Relaxed structures from a DFT study of these cases:
- an O vacancy with added F near the interface of SiO2 on the polar faces of GaN
- an O vacancy near the interface of SiO2 on the polar faces of GaN

They can include metastable forms and reference structures, such as a clean host or a free molecule. Learned potentials proposed many of the starting structures, and made any amorphous part.

A periodic cell (FGa79H6N75O72Si33, charge +1), relaxed in HSE06:
266
Lattice="11.4786 0 0 -0.4415 11.4701 0 0.483 -0.349 25.1699" pbc="T T T"
N 2.321 8.878 0.45
N 8.476 7.233 0.521
N 4.614 11.147 0.618
N 9.402 4.212 0.716
N 3.244 5.762 0.727
N 0.137 6.507 0.735
N 5.43 8.044 0.7
N 6.267 4.909 0.754
N 10.729 9.594 0.841
N 1.909 0.488 0.865
N 10.334 1.217 0.922
N 7.22 1.954 0.912
N 1.031 3.496 0.865
N 7.74 10.383 0.865
N 4.133 2.75 0.978
Ga 4.092 9.38 1.219
Ga 8.033 5.46 1.266
Ga 1.901 7.092 1.266
Ga 10.274 7.765 1.258
Ga 7.218 8.577 1.33
Ga 1.049 10.117 1.324
Ga 6.778 0.143 1.393
Ga 3.739 0.912 1.357
Ga 8.999 2.461 1.446
Ga 2.785 4.024 1.44
Ga 11.143 4.767 1.372
Ga 5.02 6.232 1.371
Ga 0.583 1.732 1.508
Ga 5.903 3.215 1.529
Ga 9.475 10.919 1.503
N 4.116 9.346 3.224
N 3.702 0.918 3.342
N 11.17 4.751 3.335
N 8.085 5.522 3.263
N 5.014 6.285 3.315
N 1.923 7.077 3.252
N 10.274 7.806 3.253
N 7.216 8.565 3.287
N 1.045 10.099 3.292
N 6.779 0.15 3.359
N 0.606 1.706 3.433
N 8.98 2.464 3.402
N 5.898 3.219 3.446
N 2.791 4.006 3.378
N 9.443 10.876 3.431
Ga 3.243 5.803 3.937
Ga 0.146 6.554 3.895
Ga 8.531 7.286 3.933
Ga 5.439 8.078 3.915
Ga 2.375 8.844 3.924
Ga 10.765 9.569 3.948
Ga 1.936 0.406 3.965
Ga 10.314 1.198 4.031
Ga 7.22 1.929 4.013
Ga 4.114 2.708 3.993
Ga 1.025 3.502 3.999
Ga 9.397 4.266 3.966
Ga 6.342 5.026 3.976
Ga 7.663 10.342 3.972
Ga 4.57 11.106 3.954
N 1.924 0.41 5.93
N 4.118 2.719 5.946
N 1.029 3.487 5.942
N 9.398 4.262 5.926
N 6.338 5.028 5.929
N 3.262 5.797 5.886
N 0.157 6.553 5.873
N 8.536 7.297 5.903
N 5.457 8.076 5.893
N 2.383 8.853 5.891
N 10.774 9.585 5.912
N 7.671 10.347 5.939
N 4.578 11.113 5.923
N 10.32 1.187 5.991
N 7.215 1.942 5.957
Ga 3.69 0.921 6.532
Ga 5.897 3.243 6.547
Ga 2.797 4.026 6.523
Ga 11.173 4.768 6.509
Ga 1.937 7.064 6.492
Ga 10.298 7.814 6.525
Ga 6.787 0.154 6.555
Ga 0.624 1.698 6.568
Ga 8.977 2.472 6.553
Ga 8.085 5.531 6.59
Ga 5.018 6.298 6.556
Ga 7.218 8.565 6.556
Ga 4.145 9.334 6.56
Ga 1.049 10.101 6.555
Ga 9.446 10.847 6.552
N 1.961 7.068 8.427
N 6.799 0.162 8.517
N 3.69 0.929 8.487
N 8.974 2.458 8.504
N 5.895 3.248 8.502
N 2.784 4.046 8.463
N 11.165 4.758 8.456
N 5.033 6.295 8.524
N 10.291 7.822 8.486
N 7.232 8.568 8.528
N 4.165 9.334 8.544
N 1.054 10.107 8.542
N 9.467 10.839 8.531
N 0.644 1.698 8.566
N 8.073 5.524 8.565
Ga 4.097 2.754 9.04
Ga 0.191 6.555 8.991
Ga 10.308 1.187 9.055
Ga 7.199 1.964 9.133
Ga 1.038 3.544 9.096
Ga 9.413 4.24 9.13
Ga 2.376 8.812 9.129
Ga 7.681 10.349 9.136
Ga 4.583 11.153 9.103
Ga 1.976 0.398 9.173
Ga 6.3 5.007 9.232
Ga 3.261 5.806 9.154
Ga 8.546 7.302 9.194
Ga 5.496 8.043 9.194
Ga 10.79 9.554 9.18
N 4.035 2.787 10.925
N 0.249 6.565 10.861
N 10.343 1.176 11.021
N 7.176 1.965 11.092
N 0.981 3.551 11.106
N 9.407 4.203 11.08
N 3.274 5.812 11.078
N 2.412 8.831 11.085
N 7.736 10.374 11.093
N 4.564 11.178 11.077
N 8.543 7.289 11.181
N 5.516 8.072 11.221
N 10.823 9.508 11.239
N 1.992 0.43 11.276
N 6.251 4.979 11.252
Ga 0.624 1.733 11.387
Ga 4.17 9.371 11.455
Ga 11.141 4.891 11.589
Ga 9.516 10.853 11.551
Ga 6.811 0.172 11.703
Ga 3.811 1.081 11.734
Ga 8.962 2.428 11.693
Ga 5.763 3.144 11.711
Ga 10.376 7.615 11.677
Ga 2.792 4.055 11.755
Ga 8.055 5.463 11.763
Ga 1.932 7.027 11.77
Ga 7.286 8.623 11.889
Ga 1.133 10.046 11.899
Ga 4.945 6.297 11.964
O 10.651 6.045 13.063
O 4.891 2.042 13.184
H 2.739 3.936 13.28
H 1.697 6.931 13.278
O 8.899 1.863 13.421
O 6.124 11.216 13.412
F 10.632 -0.04 13.471
O 8.213 5.275 13.545
O 7.434 8.948 13.683
O 1.369 9.738 13.659
O 4.756 6.408 13.783
Si 9.624 5.553 14.244
Si 9.592 0.868 14.434
Si 6.936 10.292 14.439
Si 4.939 2.395 14.8
O 6.051 3.592 14.875
O 10.151 4.196 14.928
O 3.092 8.065 14.933
Si 2.284 9.467 14.95
O 3.404 10.652 14.973
O 8.236 11.155 14.983
Si 3.881 6.662 15.122
O 3.49 2.892 15.305
O 2.781 5.452 15.292
O 9.619 6.776 15.298
O 10.54 1.631 15.468
O 5.389 1.142 15.701
O 0.967 3.43 15.681
O 5.907 10.109 15.678
Si 10.878 3.169 15.938
Si 2.472 3.993 15.921
O 7.35 5.8 16.016
Si 4.614 11.044 15.981
Si 6.754 4.28 16.169
O 1.419 9.535 16.293
Si 8.494 6.897 16.445
O 4.738 6.743 16.534
O 7.883 3.26 16.701
O 8.144 8.47 16.655
O 10.414 9.868 16.875
O 5.595 4.41 17.291
O 10.318 3.308 17.461
O 2.603 4.095 17.5
Si 0.41 9.581 17.524
Si 8.941 9.609 17.508
O 4.148 10.813 17.502
O 8 10.906 17.706
Si 5.235 5.897 17.853
O 9.082 6.422 17.87
Si 8.789 3.161 18.052
O 0.461 8.162 18.317
O 0.842 10.791 18.526
O 6.572 6.384 18.678
O 8.54 1.77 18.81
Si 2.704 4.84 18.914
O 4.034 5.774 18.917
Si 4.814 -0.182 19.035
Si 7.943 0.282 19.009
O 9.308 9.162 19.022
O 8.328 4.32 19.092
Si 8.103 5.929 19.068
O 6.355 0.269 19.158
O 1.419 5.787 19.168
O 3.934 1.153 19.29
Si 0.952 7.278 19.588
O 2.825 3.631 19.954
O 3.971 10.04 20.008
Si 1.138 -0.167 20.067
O 2.241 8.009 20.228
O 1.603 1.363 20.318
Si 3.072 2.082 20.307
Si 9.375 10.079 20.365
O 8.091 11.052 20.351
O 8.574 6.583 20.456
O 10.635 11.079 20.476
O 11.202 7.109 20.649
Si 2.824 9.344 20.931
O 1.611 10.405 21.04
Si 9.74 7.34 21.292
O 9.439 8.923 21.474
O 3.928 2.193 21.671
O 5.353 0.067 22.347
O 3.229 8.916 22.449
Si 4.828 1.504 22.805
O 9.644 6.755 22.822
O 5.729 8.987 23.425
O 4.948 4.521 23.505
O 1.13 7.669 23.545
O 6.039 2.274 23.564
O 9.805 2.253 23.636
O 11.077 4.619 23.558
O 2.351 5.066 23.577
O 8.382 4.433 23.658
O 6.982 6.587 23.669
O 7.807 -0.228 23.831
O 1.139 1.199 23.757
O 4.284 6.946 23.826
Si 2.309 8.713 23.787
Ga 5.62 10.73 23.781
Ga 0.786 5.915 23.939
O 8.326 8.655 23.854
O 1.689 10.221 23.887
O 9.927 10.668 23.852
O 3.714 1.065 23.969
Ga 6.62 4.027 23.964
Si 8.535 7.069 23.951
Ga 10.873 0.91 24.112
Si 9.812 3.791 24.059
Si 3.799 5.413 24.098
Si 5.749 7.586 24.099
Si 2.336 0.298 24.276
Si 8.462 10.187 24.265
H 1.522 3.091 25.013
H 11.156 9.368 24.996
H 7.68 1.569 25.057
H 4.697 2.416 25.134

A periodic cell (FGa79H6N75O72Si33, net moment 1 μB), relaxed in HSE06:
266
Lattice="11.4786 0 0 -0.4415 11.4701 0 0.483 -0.349 25.1699" pbc="T T T"
N 2.315 8.871 0.442
N 8.47 7.228 0.517
N 4.609 11.14 0.612
N 9.396 4.205 0.705
N 6.262 4.902 0.746
N 3.238 5.756 0.719
N 0.131 6.5 0.728
N 5.424 8.039 0.695
N 10.723 9.588 0.832
N 1.904 0.481 0.856
N 10.328 1.21 0.912
N 7.214 1.948 0.903
N 1.025 3.49 0.855
N 7.734 10.378 0.857
N 4.129 2.743 0.968
Ga 4.086 9.375 1.221
Ga 8.028 5.454 1.268
Ga 1.895 7.085 1.267
Ga 10.269 7.76 1.26
Ga 7.212 8.572 1.332
Ga 1.043 10.11 1.324
Ga 6.773 0.138 1.396
Ga 3.734 0.906 1.357
Ga 8.994 2.455 1.442
Ga 2.781 4.016 1.436
Ga 11.137 4.76 1.37
Ga 5.014 6.226 1.37
Ga 0.578 1.726 1.503
Ga 5.898 3.209 1.527
Ga 9.47 10.912 1.5
N 1.919 7.071 3.245
N 10.27 7.801 3.248
N 4.112 9.341 3.219
N 3.699 0.912 3.332
N 11.165 4.745 3.325
N 8.082 5.516 3.257
N 5.01 6.279 3.309
N 7.212 8.56 3.283
N 1.04 10.093 3.283
N 6.776 0.144 3.354
N 0.602 1.7 3.42
N 8.976 2.459 3.391
N 5.895 3.213 3.438
N 2.789 4 3.367
N 9.439 10.869 3.422
Ga 3.238 5.796 3.938
Ga 0.141 6.547 3.898
Ga 8.528 7.28 3.936
Ga 5.435 8.073 3.918
Ga 2.369 8.839 3.927
Ga 1.931 0.401 3.964
Ga 10.31 1.192 4.03
Ga 7.219 1.925 4.016
Ga 4.11 2.702 3.995
Ga 1.021 3.496 3.996
Ga 9.395 4.259 3.97
Ga 6.339 5.02 3.978
Ga 10.761 9.565 3.953
Ga 7.661 10.338 3.978
Ga 4.565 11.102 3.958
N 1.921 0.404 5.913
N 4.116 2.713 5.939
N 1.026 3.483 5.925
N 9.396 4.255 5.921
N 6.337 5.022 5.925
N 3.259 5.792 5.88
N 0.154 6.547 5.867
N 8.533 7.29 5.899
N 5.455 8.071 5.888
N 2.378 8.85 5.886
N 10.771 9.582 5.908
N 7.67 10.342 5.936
N 4.574 11.109 5.919
N 10.317 1.182 5.974
N 7.216 1.937 5.953
Ga 3.679 0.916 6.542
Ga 2.79 4.018 6.529
Ga 11.175 4.757 6.519
Ga 1.933 7.06 6.494
Ga 10.297 7.81 6.53
Ga 6.784 0.15 6.56
Ga 0.622 1.692 6.572
Ga 8.982 2.462 6.566
Ga 5.895 3.235 6.551
Ga 8.085 5.523 6.596
Ga 5.016 6.292 6.559
Ga 7.218 8.562 6.561
Ga 4.141 9.329 6.563
Ga 1.046 10.104 6.568
Ga 9.447 10.85 6.566
N 1.958 7.067 8.421
N 6.796 0.158 8.512
N 3.676 0.924 8.485
N 0.645 1.694 8.523
N 8.984 2.449 8.506
N 5.897 3.241 8.499
N 2.779 4.038 8.456
N 11.168 4.747 8.453
N 5.033 6.29 8.519
N 10.291 7.815 8.483
N 7.231 8.565 8.526
N 4.163 9.329 8.537
N 1.052 10.113 8.54
N 9.469 10.843 8.531
N 8.073 5.518 8.564
Ga 4.093 2.747 9.038
Ga 0.19 6.542 8.994
Ga 10.346 1.195 9.106
Ga 7.209 1.957 9.138
Ga 1.033 3.507 9.135
Ga 9.419 4.231 9.138
Ga 3.256 5.796 9.148
Ga 2.369 8.816 9.129
Ga 7.686 10.351 9.141
Ga 4.573 11.155 9.1
Ga 1.944 0.422 9.233
Ga 6.299 5 9.235
Ga 8.546 7.297 9.196
Ga 5.494 8.039 9.196
Ga 10.791 9.553 9.182
N 4.04 2.781 10.918
N 0.245 6.566 10.862
N 10.364 1.179 11.032
N 7.18 1.96 11.091
N 0.994 3.555 11.082
N 9.409 4.197 11.085
N 3.28 5.814 11.064
N 2.413 8.823 11.081
N 7.735 10.366 11.093
N 4.57 11.175 11.065
N 8.541 7.281 11.181
N 5.516 8.067 11.22
N 10.82 9.505 11.229
N 1.988 0.421 11.252
N 6.251 4.972 11.251
Ga 4.17 9.371 11.445
Ga 9.523 10.869 11.54
Ga 11.164 4.871 11.587
Ga 6.81 0.168 11.699
Ga 3.78 1.068 11.708
Ga 8.988 2.402 11.689
Ga 5.759 3.129 11.703
Ga 2.774 4.049 11.736
Ga 10.377 7.618 11.666
Ga 8.059 5.449 11.759
Ga 1.934 7.022 11.759
Ga 0.617 1.772 11.855
Ga 7.288 8.621 11.887
Ga 1.137 10.066 11.88
Ga 4.939 6.289 11.957
O 10.657 6.024 13.068
O 4.885 2.026 13.177
H 2.804 3.98 13.265
H 1.717 6.906 13.269
O 8.849 1.828 13.421
O 6.087 11.181 13.401
F 10.524 -0.157 13.501
O 8.205 5.277 13.547
O 1.349 9.69 13.642
O 7.425 8.936 13.69
O 4.741 6.402 13.783
Si 9.624 5.536 14.237
Si 9.546 0.838 14.435
Si 6.902 10.273 14.439
Si 4.921 2.373 14.785
O 6.032 3.572 14.881
O 10.124 4.176 14.94
Si 2.253 9.443 14.938
O 3.074 8.048 14.961
O 3.361 10.638 14.975
O 8.162 11.161 15.028
Si 3.864 6.642 15.119
O 3.476 2.871 15.305
O 2.765 5.434 15.299
O 9.612 6.753 15.304
O 10.502 1.597 15.47
O 5.366 1.12 15.695
O 0.946 3.407 15.696
O 5.861 10.072 15.67
Si 10.856 3.133 15.925
Si 2.452 3.968 15.912
O 7.336 5.772 16.027
Si 4.582 11.024 15.969
Si 6.738 4.252 16.171
O 1.382 9.515 16.282
Si 8.483 6.869 16.442
O 4.726 6.714 16.536
O 7.862 3.229 16.707
O 8.12 8.441 16.658
O 10.381 9.856 16.882
O 5.585 4.382 17.302
O 10.302 3.273 17.459
O 2.595 4.069 17.496
Si 0.383 9.568 17.515
Si 8.908 9.586 17.507
O 4.127 10.799 17.498
O 7.96 10.876 17.718
Si 5.221 5.871 17.852
O 9.068 6.403 17.873
Si 8.776 3.133 18.05
O 0.437 8.152 18.319
O 0.822 10.778 18.518
O 6.557 6.358 18.687
O 8.522 1.745 18.818
Si 2.687 4.821 18.903
O 4.019 5.75 18.919
Si 4.789 -0.194 19.027
Si 7.916 0.261 19.016
O 9.277 9.138 19.022
O 8.32 4.295 19.092
Si 8.09 5.904 19.067
O 6.328 0.258 19.169
O 1.403 5.773 19.153
O 3.907 1.141 19.279
Si 0.935 7.261 19.579
O 2.794 3.616 19.954
O 3.944 10.03 20.003
Si 1.115 -0.186 20.059
O 2.226 7.987 20.223
O 1.584 1.341 20.322
Si 3.051 2.068 20.302
Si 9.352 10.058 20.36
O 8.065 11.028 20.357
O 8.562 6.558 20.457
O 10.609 11.064 20.462
O 11.189 7.086 20.645
Si 2.802 9.326 20.925
O 1.58 10.378 21.033
Si 9.728 7.32 21.289
O 9.43 8.904 21.469
O 3.918 2.178 21.659
O 5.349 0.056 22.342
O 3.215 8.902 22.441
Si 4.82 1.493 22.795
O 9.634 6.744 22.821
O 5.721 8.98 23.419
O 6.031 2.269 23.547
O 4.942 4.517 23.495
O 11.069 4.613 23.547
O 1.121 7.663 23.539
O 9.805 2.247 23.622
O 8.374 4.418 23.644
O 2.346 5.064 23.567
O 1.133 1.189 23.745
O 6.976 6.582 23.666
O 7.8 -0.235 23.819
O 4.28 6.94 23.819
Si 2.301 8.704 23.785
O 8.32 8.65 23.846
Ga 5.613 10.723 23.783
O 9.918 10.663 23.837
Ga 0.779 5.908 23.938
O 1.685 10.214 23.876
O 3.707 1.057 23.957
Ga 6.612 4.021 23.962
Si 8.528 7.066 23.952
Ga 10.868 0.903 24.108
Si 9.806 3.783 24.052
Si 3.793 5.408 24.094
Si 5.743 7.582 24.097
Si 2.33 0.29 24.27
Si 8.455 10.182 24.259
H 7.674 1.56 25.049
H 1.516 3.086 25.004
H 11.15 9.359 24.988
H 4.693 2.408 25.123

A periodic cell (FGa79H6N75O72Si33, charge -1), relaxed in HSE06:
266
Lattice="11.4786 0 0 -0.4415 11.4701 0 0.483 -0.349 25.1699" pbc="T T T"
N 2.317 8.875 0.435
N 8.472 7.232 0.512
N 4.612 11.144 0.607
N 9.399 4.209 0.696
N 6.266 4.905 0.738
N 3.242 5.758 0.713
N 0.134 6.503 0.722
N 5.427 8.043 0.69
N 1.908 0.485 0.848
N 1.029 3.494 0.847
N 10.727 9.591 0.825
N 7.737 10.383 0.849
N 10.331 1.214 0.903
N 7.218 1.951 0.895
N 4.133 2.746 0.96
Ga 4.089 9.378 1.223
Ga 8.032 5.457 1.269
Ga 1.898 7.088 1.267
Ga 10.273 7.764 1.262
Ga 7.216 8.577 1.334
Ga 1.045 10.114 1.324
Ga 6.776 0.142 1.397
Ga 3.737 0.91 1.359
Ga 8.997 2.458 1.441
Ga 2.784 4.019 1.435
Ga 11.14 4.762 1.369
Ga 5.018 6.229 1.37
Ga 0.581 1.729 1.5
Ga 5.902 3.212 1.524
Ga 9.473 10.916 1.499
N 1.923 7.075 3.239
N 10.274 7.804 3.242
N 4.115 9.345 3.213
N 6.78 0.148 3.348
N 3.703 0.915 3.325
N 11.169 4.748 3.317
N 8.086 5.519 3.25
N 5.015 6.282 3.303
N 7.216 8.563 3.279
N 1.044 10.096 3.276
N 0.606 1.703 3.411
N 8.98 2.462 3.383
N 5.9 3.216 3.43
N 2.793 4.004 3.36
N 9.443 10.873 3.414
Ga 3.243 5.799 3.94
Ga 0.145 6.549 3.902
Ga 8.532 7.284 3.94
Ga 5.439 8.076 3.921
Ga 2.373 8.843 3.93
Ga 1.935 0.405 3.967
Ga 10.316 1.196 4.034
Ga 7.224 1.928 4.018
Ga 4.115 2.705 3.996
Ga 1.025 3.498 3.998
Ga 9.399 4.262 3.972
Ga 6.344 5.022 3.981
Ga 10.765 9.569 3.956
Ga 7.666 10.342 3.982
Ga 4.57 11.105 3.962
N 1.924 0.407 5.906
N 7.223 1.94 5.947
N 4.123 2.715 5.931
N 1.031 3.486 5.918
N 9.402 4.258 5.914
N 6.343 5.024 5.92
N 3.264 5.796 5.874
N 0.159 6.55 5.861
N 8.538 7.293 5.895
N 5.461 8.075 5.883
N 2.383 8.854 5.88
N 10.775 9.584 5.901
N 7.675 10.346 5.93
N 4.58 11.112 5.913
N 10.323 1.186 5.966
Ga 3.68 0.918 6.549
Ga 2.794 4.019 6.532
Ga 11.181 4.758 6.527
Ga 1.937 7.064 6.498
Ga 10.303 7.814 6.536
Ga 6.79 0.154 6.565
Ga 0.627 1.696 6.586
Ga 8.99 2.464 6.574
Ga 5.901 3.236 6.558
Ga 8.092 5.525 6.603
Ga 5.022 6.295 6.562
Ga 7.223 8.566 6.567
Ga 4.145 9.333 6.568
Ga 1.05 10.109 6.576
Ga 9.453 10.855 6.575
N 2.79 4.04 8.445
N 11.174 4.75 8.449
N 1.962 7.069 8.418
N 6.804 0.162 8.508
N 3.679 0.927 8.477
N 0.653 1.699 8.519
N 8.992 2.456 8.5
N 5.907 3.244 8.496
N 5.042 6.294 8.513
N 10.296 7.817 8.481
N 7.237 8.569 8.525
N 4.168 9.332 8.532
N 1.056 10.115 8.532
N 9.476 10.846 8.523
N 8.079 5.521 8.564
Ga 4.098 2.747 9.038
Ga 0.195 6.54 9.004
Ga 10.361 1.204 9.142
Ga 7.224 1.961 9.147
Ga 9.43 4.231 9.149
Ga 3.261 5.795 9.146
Ga 2.37 8.822 9.134
Ga 4.577 11.163 9.102
Ga 1.042 3.504 9.168
Ga 6.305 5.001 9.24
Ga 8.552 7.3 9.201
Ga 5.499 8.042 9.201
Ga 10.797 9.56 9.187
Ga 7.697 10.358 9.15
Ga 1.941 0.432 9.273
N 4.051 2.779 10.913
N 0.245 6.58 10.869
N 10.348 1.182 11.034
N 7.186 1.966 11.094
N 1.022 3.594 11.075
N 9.416 4.202 11.09
N 3.298 5.827 11.052
N 2.424 8.815 11.081
N 7.739 10.36 11.096
N 4.59 11.178 11.056
N 2.014 0.395 11.238
N 8.545 7.283 11.184
N 5.522 8.07 11.22
N 10.822 9.511 11.222
N 6.258 4.975 11.253
Ga 4.176 9.38 11.437
Ga 9.535 10.893 11.536
Ga 11.187 4.864 11.596
Ga 6.821 0.172 11.698
Ga 3.762 1.061 11.693
Ga 9.015 2.39 11.695
Ga 5.761 3.124 11.698
Ga 2.777 4.054 11.726
Ga 10.382 7.634 11.66
Ga 8.07 5.445 11.759
Ga 1.942 7.02 11.753
Ga 7.293 8.625 11.888
Ga 1.147 10.086 11.868
Ga 4.942 6.291 11.954
Ga 0.643 1.843 12.234
O 10.668 6.015 13.08
O 4.892 2.022 13.175
H 2.916 4.046 13.252
H 1.744 6.879 13.264
O 8.807 1.811 13.431
O 6.069 11.159 13.394
F 10.013 11.246 13.525
O 8.204 5.285 13.553
O 1.337 9.646 13.63
O 7.422 8.928 13.698
O 4.736 6.41 13.789
Si 9.627 5.53 14.237
Si 9.522 0.826 14.437
Si 6.887 10.265 14.439
Si 4.909 2.365 14.776
O 6.016 3.567 14.895
Si 2.235 9.428 14.929
O 10.102 4.175 14.968
O 3.059 8.036 14.993
O 3.339 10.626 14.972
Si 3.854 6.632 15.12
O 8.121 11.168 15.057
O 3.464 2.858 15.307
O 2.756 5.423 15.309
O 9.606 6.748 15.311
O 10.458 1.581 15.499
O 5.35 1.109 15.691
O 0.929 3.401 15.732
O 5.837 10.053 15.666
Si 10.838 3.115 15.928
Si 2.44 3.953 15.91
O 7.327 5.759 16.041
Si 4.564 11.013 15.956
Si 6.727 4.239 16.181
O 1.36 9.516 16.275
Si 8.475 6.859 16.442
O 4.718 6.699 16.543
O 7.847 3.213 16.721
O 8.104 8.429 16.665
O 10.361 9.856 16.886
O 5.583 4.37 17.323
O 10.291 3.26 17.472
O 2.607 4.055 17.497
Si 0.366 9.568 17.507
Si 8.887 9.58 17.505
O 4.116 10.792 17.492
O 7.935 10.865 17.73
Si 5.214 5.862 17.858
O 9.06 6.398 17.878
Si 8.768 3.123 18.056
O 0.424 8.155 18.318
O 0.807 10.777 18.514
O 6.547 6.353 18.699
O 8.508 1.738 18.834
Si 2.681 4.813 18.897
O 4.013 5.742 18.931
Si 4.772 -0.195 19.015
Si 7.898 0.255 19.023
O 9.261 9.132 19.022
O 8.312 4.288 19.1
O 1.395 5.769 19.139
Si 8.082 5.896 19.068
O 6.31 0.257 19.179
O 3.889 1.141 19.266
Si 0.927 7.256 19.569
O 2.772 3.613 19.959
O 3.923 10.034 19.999
Si 1.1 -0.192 20.055
O 2.22 7.978 20.215
O 1.577 1.331 20.329
Si 3.04 2.064 20.296
Si 9.339 10.054 20.357
O 8.047 11.018 20.365
O 8.557 6.551 20.461
O 10.592 11.066 20.455
O 11.185 7.077 20.64
Si 2.787 9.32 20.918
O 1.556 10.36 21.027
Si 9.725 7.315 21.285
O 9.432 8.9 21.466
O 3.922 2.173 21.644
O 5.348 0.053 22.342
O 3.211 8.898 22.432
Si 4.822 1.493 22.786
O 9.635 6.745 22.82
O 5.722 8.983 23.413
O 6.035 2.272 23.531
O 4.942 4.517 23.49
O 11.071 4.618 23.538
O 1.119 7.668 23.535
O 9.814 2.251 23.61
O 8.375 4.414 23.632
O 2.349 5.072 23.56
O 1.136 1.19 23.734
O 6.98 6.587 23.662
O 7.802 -0.233 23.809
O 4.285 6.941 23.812
Si 2.302 8.707 23.783
O 8.322 8.656 23.839
Ga 5.614 10.725 23.786
O 9.918 10.668 23.826
O 3.707 1.068 23.948
Ga 0.78 5.912 23.938
O 1.693 10.22 23.865
Si 9.809 3.787 24.045
Ga 6.614 4.022 23.959
Si 8.531 7.072 23.951
Ga 10.871 0.906 24.105
Si 3.796 5.41 24.092
Si 5.747 7.586 24.095
Si 2.333 0.296 24.265
Si 8.457 10.187 24.255
H 7.678 1.562 25.042
H 1.519 3.09 24.996
H 11.154 9.36 24.981
H 4.693 2.41 25.116
